Relaxed structures: C2/c Y2MoO6(010) on P-43m Cu3NbS4(110)

1 cell of Y2MoO6(010) on 2 of Cu3NbS4(110), with [001] along [001]; the film is strained by +2.3% and −0.7% in the plane and −0.3% along its normal. The learned potential PET-MAD placed the film on the substrate, for up to three pairs of terminations. DFT then relaxed up to 6 Å on each side of the interface, with the rest of the substrate held and the rest of the film rigid, and the same atoms of each slab alone.

The interface (30 Cu, 16 Mo, 10 Nb, 96 O, 40 S and 32 Y atoms), relaxed in r2SCAN+rVV10:
224
Lattice="5.4478 0 0 0 15.4086 0 0 0 56" pbc="T T F"
S 4.175 4.192 7.251
S 4.175 11.896 7.251
Cu 2.966 5.982 7.69
Cu 2.966 13.686 7.69
S 1.358 2.036 9.141
Nb 2.737 3.847 9.073
S 1.358 9.74 9.141
Nb 2.737 11.551 9.073
Cu 0.012 3.937 9.176
S 1.399 5.806 9.248
Cu 0.012 11.641 9.176
S 1.399 13.51 9.248
Cu 2.665 1.929 11.044
S 4.035 3.815 10.993
Cu 2.665 9.633 11.044
S 4.035 11.519 10.993
S 4.059 0.001 11.111
Cu 2.767 5.737 11.1
S 4.059 7.705 11.111
Cu 2.767 13.441 11.1
Cu 0 0 12.993
Nb 2.724 0 12.993
S 1.389 1.887 12.993
S 1.389 5.817 12.993
Cu 0 7.704 12.993
Nb 2.724 7.704 12.993
S 1.389 9.592 12.993
S 1.389 13.521 12.993
S 4.059 0 14.88
Cu 2.724 1.926 14.919
Cu 2.724 5.778 14.919
S 4.059 7.704 14.88
Cu 2.724 9.63 14.919
Cu 2.724 13.482 14.919
S 4.059 3.852 14.958
S 4.059 11.556 14.958
S 1.389 1.965 16.845
Cu 0 3.852 16.845
Nb 2.724 3.852 16.845
S 1.389 5.74 16.845
S 1.389 9.669 16.845
Cu 0 11.556 16.845
Nb 2.724 11.556 16.845
S 1.389 13.444 16.845
S 4.059 3.852 18.733
S 4.059 11.556 18.733
S 4.059 0 18.81
Cu 2.724 1.926 18.771
Cu 2.724 5.778 18.771
S 4.059 7.704 18.81
Cu 2.724 9.63 18.771
Cu 2.724 13.482 18.771
Cu 0 0 20.697
Nb 2.724 0 20.697
S 1.389 1.887 20.697
S 1.389 5.817 20.697
Cu 0 7.704 20.697
Nb 2.724 7.704 20.697
S 1.389 9.592 20.697
S 1.389 13.521 20.697
S 4.146 11.491 22.535
Cu 2.876 13.398 22.51
S 4.071 0.009 22.575
Cu 2.792 5.728 22.591
S 4.07 7.67 22.584
Cu 2.751 9.627 22.603
Cu 2.55 1.87 22.77
S 3.782 3.739 22.88
Cu 0.217 3.511 23.817
S 1.147 5.517 24.14
Cu 0.235 11.602 24.232
S 1.627 13.497 24.406
S 1.536 9.731 24.526
Nb 2.939 11.548 24.533
S 1.305 1.824 24.674
Nb 2.474 3.843 25.066
Cu 3.215 13.786 25.903
Cu 0.475 6.144 26.106
S 4.542 11.936 26.17
S 4.368 4.68 26.555
O 1.809 3.909 26.91
O 4.04 14.829 27.253
O 1.346 7.167 27.398
O 1.778 11.759 27.432
O 1.899 1.221 27.635
O 3.57 9.581 27.759
Y 0.373 2.879 28.165
Y 2.512 5.623 28.341
Mo 3.057 0.237 28.511
Y 5.35 8.249 28.476
Mo 2.625 10.799 28.621
Y 0.099 13.191 28.571
O 4.154 1.533 29.19
O 1.752 14.613 29.3
O 1.427 9.614 29.402
O 3.964 11.75 29.445
O 4.103 6.753 29.484
O 1.079 4.415 29.554
O 4.281 14.45 29.898
O 3.706 4.073 30.031
O 1.321 12.078 29.977
O 1.478 7.106 30.139
O 1.3 1.989 30.2
O 4.157 9.133 30.366
Mo 2.446 3.198 30.951
Y 5.341 5.601 30.996
Mo 2.85 8.012 30.964
Y 5.198 0.524 31.255
Y 0.203 10.714 31.293
Y 2.721 13.32 31.261
O 3.342 1.995 31.926
O 2.035 9.219 32.002
O 1.775 4.369 32.124
O 3.538 6.821 32.109
O 1.265 14.745 32.246
O 4.137 11.907 32.293
O 1.419 11.925 32.73
O 3.976 14.745 32.702
O 4.541 4.358 32.814
O 0.821 6.859 32.814
O 0.602 1.984 33.048
O 4.764 9.23 33.051
Y 5.403 13.314 33.673
Y 2.468 0.498 33.756
Y 2.893 10.719 33.754
Mo 5.203 3.227 34.03
Y 2.682 5.609 33.983
Mo 0.164 7.989 34.034
O 3.971 2.087 34.736
O 1.396 9.131 34.736
O 1.141 3.978 34.914
O 4.226 7.237 34.917
O 3.974 12.205 35.08
O 1.387 14.421 35.083
O 3.973 4.498 35.382
O 1.391 6.719 35.382
O 1.143 11.677 35.548
O 4.221 14.951 35.547
O 1.395 1.427 35.726
O 3.972 9.791 35.725
Mo 0.163 0.285 36.43
Mo 5.204 10.931 36.432
Y 2.683 13.311 36.479
Y 2.894 3.014 36.706
Y 2.47 8.204 36.708
Y 5.405 5.61 36.786
O 4.764 1.529 37.413
O 0.603 9.688 37.415
O 4.542 12.063 37.647
O 0.82 14.562 37.648
O 1.399 4.197 37.759
O 3.964 7.021 37.76
O 4.122 4.197 38.178
O 1.239 7.02 38.175
O 1.817 12.062 38.288
O 3.545 14.563 38.288
O 2.04 1.526 38.525
O 3.326 9.689 38.522
Y 2.679 5.61 39.147
Y 0.17 3.015 39.228
Y 5.192 8.202 39.23
Mo 2.888 0.285 39.507
Mo 2.479 10.931 39.504
Y 5.405 13.313 39.457
O 4.12 1.427 40.21
O 1.247 9.791 40.21
O 3.865 11.682 40.388
O 1.502 14.941 40.391
O 1.25 4.5 40.554
O 4.111 6.717 40.556
O 1.249 12.203 40.856
O 4.115 14.423 40.856
O 3.866 3.972 41.022
O 1.497 7.247 41.02
O 1.248 2.087 41.199
O 4.119 9.131 41.199
Mo 2.48 3.226 41.906
Mo 2.887 7.989 41.904
Y 5.406 5.607 41.953
Y 5.194 0.5 42.181
Y 0.17 10.719 42.18
Y 2.681 13.315 42.26
O 3.327 1.983 42.889
O 2.04 9.233 42.887
O 1.818 4.358 43.121
O 3.544 6.858 43.122
O 4.123 11.901 43.233
O 1.24 14.726 43.234
O 1.413 11.883 43.658
O 3.981 14.734 43.679
O 4.5 4.357 43.751
O 0.773 6.845 43.868
O 0.625 1.984 43.987
O 4.746 9.204 44.018
Y 2.481 0.533 44.671
Y 2.916 10.681 44.66
Y 0.009 13.31 44.657
Mo 5.155 3.2 44.948
Y 2.566 5.593 44.953
Mo 0.098 7.99 45.062
O 1.424 9.123 45.622
O 4.151 1.872 45.754
O 0.976 4.027 45.847
O 4.105 7.1 45.816
O 4.17 11.936 45.967
O 1.689 14.365 45.979
O 3.761 4.316 46.275
O 1.24 6.75 46.495
O 1.346 11.707 46.615
O 4.642 14.5 46.613
O 4.306 9.497 46.712
O 1.586 1.37 46.923
Y 2.977 13.156 47.316
Mo 5.424 10.786 47.423
Mo 0.539 0 47.52
Y 2.607 8.195 47.51
Y 5.013 5.594 47.662
Y 3.482 2.637 47.783
O 1.001 9.7 48.383
O 4.8 0.887 48.491
O 3.641 6.843 48.608
O 4.53 11.774 48.564
O 1.474 14.413 48.634
O 4.801 3.817 48.747

The strained slab of C2/c Y2MoO6(010) alone (16 Mo, 96 O and 32 Y atoms), relaxed in r2SCAN+rVV10:
144
Lattice="5.4478 0 0 0 15.4086 0 0 0 34.56" pbc="T T F"
O 2.17 3.79 6.547
O 4.244 14.397 6.635
O 0.99 6.843 6.674
O 1.849 11.775 6.707
O 2.128 0.875 6.771
O 3.759 9.7 6.89
Y 0.809 2.625 7.448
Y 2.349 5.578 7.609
Y 5.385 8.194 7.731
Mo 3.313 15.401 7.744
Mo 2.74 10.788 7.849
Y 0.301 13.159 7.931
O 4.357 1.359 8.344
O 1.612 9.505 8.563
O 4.112 11.714 8.645
O 1.967 14.49 8.648
O 4.011 6.755 8.764
O 1.058 4.306 8.975
O 1.49 11.94 9.299
O 4.465 14.354 9.281
O 3.719 4.038 9.386
O 1.435 7.094 9.449
O 1.465 1.871 9.494
O 4.202 9.118 9.636
Mo 2.874 7.985 10.196
Mo 2.466 3.199 10.297
Y 5.333 5.587 10.288
Y 5.251 0.528 10.572
Y 0.251 10.675 10.592
Y 2.785 13.307 10.592
O 2.076 9.205 11.239
O 3.393 1.987 11.253
O 3.544 6.839 11.389
O 1.808 4.359 11.494
O 4.193 11.874 11.591
O 1.307 14.731 11.566
O 1.46 11.911 12.044
O 4.018 14.733 12.024
O 4.581 4.35 12.122
O 0.861 6.85 12.123
O 0.642 1.976 12.356
O 4.804 9.222 12.359
Y 5.443 13.306 12.982
Y 2.508 0.49 13.064
Y 2.933 10.711 13.062
Mo 5.243 3.219 13.338
Y 2.721 5.6 13.291
Mo 0.204 7.981 13.342
O 4.011 2.078 14.044
O 1.436 9.123 14.045
O 1.181 3.97 14.222
O 4.266 7.229 14.225
O 4.013 12.196 14.389
O 1.427 14.413 14.391
O 4.012 4.49 14.69
O 1.431 6.711 14.691
O 1.182 11.668 14.856
O 4.261 14.943 14.855
O 1.435 1.419 15.034
O 4.011 9.783 15.034
Mo 0.202 0.277 15.739
Mo 5.244 10.922 15.741
Y 2.722 13.303 15.788
Y 2.934 3.006 16.014
Y 2.51 8.196 16.016
Y 5.444 5.602 16.095
O 4.804 1.521 16.721
O 0.643 9.679 16.723
O 4.581 12.054 16.956
O 0.86 14.554 16.957
O 1.439 4.189 17.068
O 4.003 7.013 17.069
O 4.162 4.189 17.486
O 1.279 7.012 17.483
O 1.857 12.054 17.596
O 3.585 14.555 17.596
O 2.08 1.518 17.833
O 3.366 9.681 17.83
Y 0.209 3.007 18.536
Y 2.719 5.601 18.456
Y 5.232 8.194 18.538
Mo 2.928 0.276 18.816
Mo 2.519 10.923 18.812
Y 5.445 13.305 18.765
O 4.16 1.419 19.519
O 1.287 9.783 19.518
O 3.905 11.674 19.696
O 1.542 14.933 19.699
O 1.29 4.492 19.863
O 4.151 6.709 19.865
O 1.288 12.194 20.164
O 4.155 14.415 20.165
O 3.906 3.964 20.33
O 1.537 7.238 20.329
O 1.287 2.079 20.508
O 4.159 9.123 20.508
Mo 2.52 3.218 21.215
Mo 2.926 7.981 21.212
Y 5.446 5.598 21.262
Y 5.234 0.492 21.49
Y 0.21 10.711 21.488
Y 2.721 13.306 21.568
O 3.367 1.975 22.197
O 2.08 9.225 22.195
O 1.857 4.35 22.43
O 3.584 6.85 22.43
O 4.162 11.893 22.541
O 1.28 14.718 22.543
O 1.453 11.875 22.967
O 4.02 14.726 22.988
O 4.539 4.348 23.059
O 0.813 6.837 23.177
O 0.665 1.976 23.296
O 4.786 9.196 23.327
Y 2.521 0.525 23.98
Y 2.955 10.673 23.968
Y 0.048 13.302 23.966
Mo 5.194 3.192 24.257
Y 2.606 5.585 24.261
Mo 0.138 7.982 24.371
O 1.464 9.114 24.93
O 4.19 1.864 25.063
O 4.145 7.092 25.124
O 1.016 4.019 25.155
O 4.21 11.928 25.276
O 1.729 14.357 25.287
O 3.801 4.308 25.583
O 1.28 6.741 25.803
O 1.386 11.698 25.923
O 4.682 14.492 25.921
O 4.346 9.489 26.021
O 1.625 1.361 26.232
Y 3.017 13.148 26.625
Mo 0.016 10.777 26.732
Y 2.647 8.187 26.819
Mo 0.579 15.4 26.828
Y 5.053 5.586 26.97
Y 3.521 2.629 27.091
O 1.04 9.692 27.692
O 4.84 0.879 27.799
O 3.68 6.835 27.917
O 4.57 11.765 27.873
O 1.514 14.404 27.943
O 4.841 3.809 28.055

The interface (30 Cu, 16 Mo, 10 Nb, 96 O, 40 S and 32 Y atoms), relaxed in r2SCAN+rVV10:
224
Lattice="5.4478 0 0 0 15.4086 0 0 0 56" pbc="T T F"
S 4.175 4.192 7.147
S 4.175 11.896 7.147
Cu 2.966 5.982 7.587
Cu 2.966 13.686 7.587
S 1.358 2.036 9.037
Nb 2.737 3.847 8.969
S 1.358 9.74 9.037
Nb 2.737 11.551 8.969
Cu 0.012 3.937 9.072
S 1.399 5.806 9.144
Cu 0.012 11.641 9.072
S 1.399 13.51 9.144
Cu 2.665 1.929 10.94
S 4.035 3.815 10.889
Cu 2.665 9.633 10.94
S 4.035 11.519 10.889
S 4.059 0.001 11.007
Cu 2.767 5.737 10.996
S 4.059 7.705 11.007
Cu 2.767 13.441 10.996
Cu 0 0 12.889
Nb 2.724 0 12.889
S 1.389 1.887 12.889
S 1.389 5.817 12.889
Cu 0 7.704 12.889
Nb 2.724 7.704 12.889
S 1.389 9.592 12.889
S 1.389 13.521 12.889
S 4.059 0 14.777
Cu 2.724 1.926 14.815
Cu 2.724 5.778 14.815
S 4.059 7.704 14.777
Cu 2.724 9.63 14.815
Cu 2.724 13.482 14.815
S 4.059 3.852 14.854
S 4.059 11.556 14.854
S 1.389 1.965 16.741
Cu 0 3.852 16.741
Nb 2.724 3.852 16.741
S 1.389 5.74 16.741
S 1.389 9.669 16.741
Cu 0 11.556 16.741
Nb 2.724 11.556 16.741
S 1.389 13.444 16.741
S 4.059 3.852 18.629
S 4.059 11.556 18.629
S 4.059 0 18.706
Cu 2.724 1.926 18.667
Cu 2.724 5.778 18.667
S 4.059 7.704 18.706
Cu 2.724 9.63 18.667
Cu 2.724 13.482 18.667
Cu 0 0 20.594
Nb 2.724 0 20.594
S 1.389 1.887 20.594
S 1.389 5.817 20.594
Cu 0 7.704 20.594
Nb 2.724 7.704 20.594
S 1.389 9.592 20.594
S 1.389 13.521 20.594
Cu 2.837 1.999 22.474
S 4.28 3.867 22.544
Cu 2.877 5.731 22.521
S 4.065 7.738 22.475
Cu 2.655 13.483 22.525
S 4.061 15.38 22.476
Cu 2.572 9.562 22.569
S 3.834 11.51 22.576
Cu 0.401 3.923 24.267
S 1.102 13.447 24.279
S 1.691 2.029 24.443
S 1.098 9.668 24.379
Nb 2.421 11.515 24.422
Cu 5.163 11.567 24.424
Nb 3.102 3.824 24.55
S 1.848 5.783 24.576
Cu 2.288 13.529 26.116
S 4.702 3.901 26.263
S 3.732 11.753 26.307
Cu 3.347 5.83 26.383
O 0.365 1.09 27.516
O 4.406 7.069 27.454
O 2.473 14.729 27.558
O 2.041 4.702 27.663
O 0.54 12.342 27.775
O 1.785 9.845 27.9
Y 0.544 5.945 28.452
Mo 1.341 0.261 28.636
Y 3.322 3.4 28.593
Y 3.487 8.517 28.628
Y 3.888 13.363 28.837
Mo 0.981 11.081 28.888
O 5.069 9.881 29.429
O 2.217 1.638 29.46
O 0.012 14.827 29.562
O 4.664 4.731 29.732
O 2.108 7.046 29.697
O 2.447 11.826 29.718
O 5.179 12.217 30.237
O 2.591 14.533 30.198
O 1.895 4.229 30.347
O 4.984 7.415 30.302
O 4.781 2.293 30.41
O 2.289 9.367 30.577
Mo 0.978 8.232 31.128
Mo 0.527 3.403 31.185
Y 3.455 5.878 31.201
Y 3.352 0.728 31.473
Y 3.835 10.943 31.488
Y 0.931 13.568 31.546
O 1.409 2.197 32.158
O 0.17 9.455 32.161
O 5.331 4.61 32.333
O 1.644 7.063 32.309
O 2.315 12.122 32.54
O 4.879 14.977 32.48
O 2.686 4.592 33.041
O 4.414 7.093 33.04
O 5.027 12.167 32.965
O 2.14 14.99 32.953
O 4.191 2.22 33.277
O 2.905 9.466 33.274
Y 3.552 13.545 33.9
Y 0.614 0.732 33.98
Y 1.039 10.953 33.982
Y 0.826 5.842 34.209
Mo 3.343 3.462 34.26
Mo 3.752 8.223 34.256
O 2.111 2.32 34.963
O 4.984 9.364 34.962
O 4.729 4.214 35.143
O 2.366 7.473 35.14
O 2.12 12.438 35.309
O 4.981 14.655 35.307
O 2.116 4.732 35.609
O 4.982 6.952 35.608
O 4.734 11.908 35.773
O 2.365 15.183 35.774
O 4.984 1.66 35.952
O 2.112 10.024 35.952
Mo 3.751 0.52 36.659
Mo 3.345 11.166 36.657
Y 0.825 13.548 36.706
Y 1.037 3.247 36.934
Y 0.613 8.436 36.932
Y 3.55 5.84 37.012
O 2.904 1.763 37.641
O 4.191 9.922 37.639
O 2.687 12.297 37.875
O 4.413 14.797 37.874
O 4.991 4.429 37.987
O 2.108 7.254 37.986
O 2.268 4.43 38.401
O 4.833 7.254 38.404
O 5.41 12.296 38.514
O 1.69 14.797 38.514
O 0.181 1.762 38.748
O 1.467 9.925 38.751
Y 0.828 5.841 39.373
Y 3.763 3.248 39.456
Y 3.338 8.436 39.454
Mo 1.028 0.519 39.73
Mo 0.619 11.166 39.734
Y 3.55 13.546 39.683
O 2.26 1.66 40.436
O 4.835 10.024 40.437
O 2.005 11.918 40.617
O 5.09 15.177 40.614
O 4.844 4.734 40.783
O 2.257 6.95 40.78
O 4.84 12.436 41.083
O 2.258 14.656 41.082
O 2.01 4.204 41.247
O 5.088 7.478 41.248
O 4.836 2.319 41.426
O 2.26 9.364 41.425
Mo 0.621 3.461 42.13
Mo 1.027 8.224 42.132
Y 3.549 5.844 42.18
Y 3.337 0.732 42.406
Y 3.761 10.951 42.408
Y 0.826 13.545 42.486
O 1.467 2.217 43.113
O 0.18 9.467 43.115
O 5.411 4.593 43.349
O 1.69 7.092 43.348
O 2.267 12.133 43.461
O 4.832 14.958 43.459
O 4.986 12.126 43.895
O 2.115 14.966 43.897
O 2.667 4.606 44.065
O 4.433 7.078 44.066
O 4.179 2.21 44.216
O 2.92 9.474 44.214
Y 0.595 0.717 44.923
Y 1.056 10.967 44.926
Y 3.551 13.546 44.9
Mo 3.327 3.413 45.218
Y 0.826 5.841 45.188
Mo 3.771 8.271 45.218
O 2.075 2.291 45.886
O 5.027 9.386 45.887
O 4.718 4.246 46.044
O 2.381 7.435 46.045
O 2.075 12.405 46.216
O 5.032 14.681 46.215
O 2.077 4.688 46.683
O 5.027 6.99 46.686
O 4.72 12.057 46.836
O 2.388 15.03 46.835
O 4.815 1.759 46.935
O 2.29 9.922 46.931
Y 0.829 13.544 47.55
Mo 3.668 0.569 47.729
Mo 3.434 11.116 47.728
Y 0.766 3.296 47.802
Y 0.898 8.379 47.799
Y 3.553 5.838 47.895
O 2.605 1.65 48.623
O 4.493 10.036 48.627
O 4.936 4.503 48.817
O 2.17 7.169 48.816
O 2.526 12.117 48.844
O 4.572 14.975 48.846

The strained slab of C2/c Y2MoO6(010) alone (16 Mo, 96 O and 32 Y atoms), relaxed in r2SCAN+rVV10:
144
Lattice="5.4478 0 0 0 15.4086 0 0 0 34.56" pbc="T T F"
O 2.202 4.457 6.682
O 4.915 7.175 6.68
O 5.244 12.093 6.655
O 1.902 14.939 6.654
O 5.366 1.589 6.88
O 1.774 10.03 6.884
Y 0.836 5.819 7.583
Y 3.493 3.26 7.666
Y 3.629 8.376 7.667
Mo 0.987 0.518 7.775
Mo 0.707 11.106 7.779
Y 3.57 13.519 7.93
O 2.113 1.737 8.566
O 5.024 9.89 8.568
O 1.998 12.059 8.655
O 5.147 14.973 8.655
O 4.811 4.658 8.793
O 2.31 6.977 8.792
O 4.816 12.365 9.266
O 2.326 14.67 9.268
O 2 4.232 9.44
O 5.123 7.4 9.44
O 4.805 2.268 9.589
O 2.321 9.367 9.591
Mo 0.607 3.396 10.255
Y 3.561 5.819 10.279
Mo 1.066 8.242 10.255
Y 3.321 0.708 10.566
Y 3.803 10.93 10.564
Y 0.84 13.523 10.573
O 1.457 2.189 11.26
O 0.216 9.447 11.26
O 5.394 4.587 11.409
O 1.727 7.051 11.409
O 2.28 12.101 11.575
O 4.846 14.944 11.573
O 5.009 12.111 12.035
O 2.116 14.936 12.037
O 2.697 4.569 12.122
O 4.425 7.07 12.122
O 4.202 2.197 12.359
O 2.916 9.443 12.356
Y 3.563 13.522 12.982
Y 0.625 0.709 13.062
Y 1.05 10.93 13.064
Mo 3.354 3.439 13.342
Y 0.837 5.819 13.291
Mo 3.763 8.2 13.338
O 2.122 2.296 14.045
O 4.995 9.341 14.044
O 4.74 4.191 14.225
O 2.377 7.45 14.222
O 2.131 12.415 14.391
O 4.992 14.632 14.388
O 2.127 4.709 14.69
O 4.993 6.929 14.69
O 4.745 11.885 14.855
O 2.376 15.16 14.856
O 4.995 1.637 15.033
O 2.123 10.001 15.034
Mo 3.762 0.497 15.74
Mo 3.356 11.143 15.738
Y 0.836 13.525 15.788
Y 1.048 3.223 16.016
Y 0.624 8.413 16.014
Y 3.561 5.817 16.094
O 2.915 1.74 16.723
O 4.202 9.899 16.721
O 2.698 12.274 16.956
O 4.425 14.774 16.956
O 5.002 4.406 17.069
O 2.119 7.231 17.067
O 2.279 4.407 17.483
O 4.844 7.231 17.486
O 5.421 12.273 17.596
O 1.701 14.774 17.596
O 0.192 1.739 17.83
O 1.478 9.902 17.833
Y 3.774 3.225 18.538
Y 0.839 5.818 18.455
Y 3.349 8.413 18.536
Mo 1.039 0.496 18.812
Mo 0.63 11.143 18.816
Y 3.561 13.523 18.765
O 2.271 1.637 19.518
O 4.846 10.001 19.518
O 2.016 11.895 19.699
O 5.101 15.154 19.696
O 4.855 4.71 19.864
O 2.268 6.927 19.862
O 4.851 12.413 20.164
O 2.269 14.633 20.164
O 2.021 4.181 20.329
O 5.1 7.455 20.33
O 4.847 2.296 20.508
O 2.271 9.341 20.507
Mo 0.632 3.438 21.212
Mo 1.038 8.201 21.214
Y 3.56 5.821 21.261
Y 3.348 0.709 21.488
Y 3.772 10.928 21.49
Y 0.838 13.521 21.568
O 1.478 2.194 22.195
O 0.191 9.444 22.197
O 5.422 4.57 22.43
O 1.701 7.069 22.429
O 2.278 12.11 22.542
O 4.843 14.935 22.541
O 4.997 12.103 22.977
O 2.126 14.943 22.979
O 2.678 4.583 23.147
O 4.444 7.055 23.148
O 4.19 2.187 23.298
O 2.932 9.451 23.296
Y 0.606 0.694 24.005
Y 1.067 10.944 24.008
Y 3.562 13.523 23.981
Mo 3.338 3.39 24.3
Y 0.837 5.818 24.27
Mo 3.782 8.248 24.3
O 2.086 2.268 24.968
O 5.038 9.363 24.968
O 4.729 4.223 25.126
O 2.392 7.412 25.126
O 2.086 12.382 25.297
O 5.043 14.658 25.297
O 2.088 4.665 25.765
O 5.039 6.967 25.767
O 4.731 12.034 25.918
O 2.399 15.007 25.917
O 4.826 1.736 26.017
O 2.301 9.899 26.013
Y 0.84 13.521 26.632
Mo 3.679 0.545 26.811
Mo 3.445 11.092 26.809
Y 0.777 3.273 26.884
Y 0.909 8.356 26.881
Y 3.564 5.815 26.977
O 2.616 1.627 27.705
O 4.504 10.013 27.708
O 4.947 4.48 27.898
O 2.181 7.146 27.898
O 2.537 12.094 27.926
O 4.584 14.952 27.927
